Relaxed surfaces of Zr4SiC3 (P63/mmc)

Miller indices refer to the conventional cell with roughly a = 3.4 Å, c = 24.3 Å. A slab's termination, or an adsorbate's site, needn't be the most stable one. Unless it was free, the lattice is the bulk crystal's, which may come from another functional.

A (0001) slab (12 C, 4 Si and 16 Zr atoms), relaxed in r2SCAN with the first 16 atoms held:
32
Lattice="3.3477 0 0 0 5.7984 0 0 0 37.1194" pbc="T T F"
Zr 0 0 6.301
Zr 1.674 2.899 6.301
C 0 1.933 7.409
C 1.674 4.832 7.409
Zr 1.674 0.966 8.91
Zr 0 3.865 8.91
C 0 0 10.214
C 1.674 2.899 10.214
Zr 0 1.933 11.533
Zr 1.674 4.832 11.533
C 1.674 0.966 12.981
C 0 3.866 12.981
Zr 0 0 14.178
Zr 1.674 2.899 14.178
Si 0 1.933 16.266
Si 1.674 4.832 16.266
Zr 0 0.003 18.354
Zr 1.674 2.902 18.353
C 1.674 0.97 19.549
C 0 3.868 19.551
Zr 0 1.935 20.998
Zr 1.674 4.835 20.998
C 0 0.004 22.32
C 1.674 2.9 22.313
Zr 1.674 0.974 23.636
Zr 0 3.862 23.633
C 1.674 4.822 25.038
C 0 1.942 25.136
Zr 0 5.776 26.22
Zr 1.674 2.962 26.317
Si 0 3.879 28.379
Si 1.674 5.45 28.455

A (0001) slab with F added as an adsorbate (24 C, 1 F, 8 Si and 32 Zr atoms), relaxed in r2SCAN with the first 32 atoms held:
65
Lattice="3.3477 5.7984 0 -3.3477 5.7984 0 0 0 37.1194" pbc="T T F"
Si 0 3.876 6.238
Si -1.674 5.446 6.162
Si 1.674 5.446 6.162
Si 0 9.674 6.238
Zr -1.674 2.96 8.302
Zr 1.674 2.96 8.302
Zr 0 5.776 8.396
Zr 0 11.574 8.396
C 0 1.94 9.483
C 0 7.738 9.483
C -1.674 4.821 9.577
C 1.674 4.821 9.577
Zr 0 3.866 10.983
Zr -1.674 6.765 10.983
Zr 1.674 6.765 10.983
Zr 0 9.664 10.983
C 0 0 12.302
C -1.674 2.899 12.302
C 1.674 2.899 12.302
C 0 5.798 12.302
Zr 0 1.933 13.621
Zr -1.674 4.832 13.621
Zr 1.674 4.832 13.621
Zr 0 7.731 13.621
C 0 3.866 15.068
C -1.674 6.765 15.068
C 1.674 6.765 15.068
C 0 9.664 15.068
Zr 0 0 16.266
Zr -1.674 2.899 16.266
Zr 1.674 2.899 16.266
Zr 0 5.798 16.266
Si 0.005 1.926 18.345
Si -1.674 4.837 18.345
Si 1.674 4.831 18.343
Si -0.005 7.725 18.345
Zr 0 5.795 20.426
Zr -1.674 8.694 20.425
Zr 1.674 8.694 20.425
Zr 0 11.593 20.426
C 0 3.862 21.619
C -1.674 6.762 21.623
C 1.674 6.762 21.621
C 0 9.661 21.619
Zr 0.001 1.929 23.076
Zr -1.674 4.83 23.077
Zr 1.674 4.829 23.07
Zr -0.001 7.727 23.076
C 0.001 5.795 24.385
C -1.674 8.696 24.385
C 1.674 8.695 24.394
C -0.001 11.593 24.385
Zr 0.014 3.871 25.702
Zr 1.674 6.746 25.702
Zr -1.674 6.762 25.71
Zr -0.014 9.67 25.702
C 0.006 1.927 27.19
C -1.674 4.837 27.19
C 1.674 4.829 27.168
C -0.006 7.725 27.19
Zr 1.674 2.9 28.336
Zr 0.002 5.795 28.336
Zr 3.345 5.795 28.336
Zr 1.674 8.695 28.291
F -1.674 6.762 29.576

A (0001) slab (24 C, 8 Si and 32 Zr atoms), relaxed in r2SCAN with the first 32 atoms held:
64
Lattice="3.3477 5.7984 0 -3.3477 5.7984 0 0 0 37.1194" pbc="T T F"
Si 0 3.876 6.238
Si -1.674 5.446 6.162
Si 1.674 5.446 6.162
Si 0 9.674 6.238
Zr -1.674 2.96 8.302
Zr 1.674 2.96 8.302
Zr 0 5.776 8.396
Zr 0 11.574 8.396
C 0 1.94 9.483
C 0 7.738 9.483
C -1.674 4.821 9.577
C 1.674 4.821 9.577
Zr 0 3.866 10.983
Zr -1.674 6.765 10.983
Zr 1.674 6.765 10.983
Zr 0 9.664 10.983
C 0 0 12.302
C -1.674 2.899 12.302
C 1.674 2.899 12.302
C 0 5.798 12.302
Zr 0 1.933 13.621
Zr -1.674 4.832 13.621
Zr 1.674 4.832 13.621
Zr 0 7.731 13.621
C 0 3.866 15.068
C -1.674 6.765 15.068
C 1.674 6.765 15.068
C 0 9.664 15.068
Zr 0 0 16.266
Zr -1.674 2.899 16.266
Zr 1.674 2.899 16.266
Zr 0 5.798 16.266
Si 0 1.931 18.342
Si -1.674 4.831 18.342
Si 1.674 4.83 18.342
Si 0 7.729 18.342
Zr 0 5.796 20.427
Zr -1.674 8.695 20.426
Zr 1.674 8.695 20.426
Zr 0 11.595 20.427
C 0 3.864 21.618
C -1.674 6.763 21.619
C 1.674 6.763 21.619
C 0 9.662 21.618
Zr 0 1.931 23.076
Zr -1.674 4.83 23.075
Zr 1.674 4.83 23.075
Zr 0 7.729 23.076
C 0 5.797 24.387
C -1.674 8.696 24.387
C 1.674 8.696 24.387
C 0 11.595 24.387
Zr 0 3.864 25.701
Zr -1.674 6.763 25.701
Zr 1.674 6.763 25.701
Zr 0 9.663 25.701
C 0 1.931 27.195
C -1.674 4.83 27.195
C 1.674 4.83 27.195
C 0 7.73 27.195
Zr -3.348 5.797 28.309
Zr 0 5.797 28.309
Zr -1.674 8.696 28.308
Zr 1.674 8.696 28.308
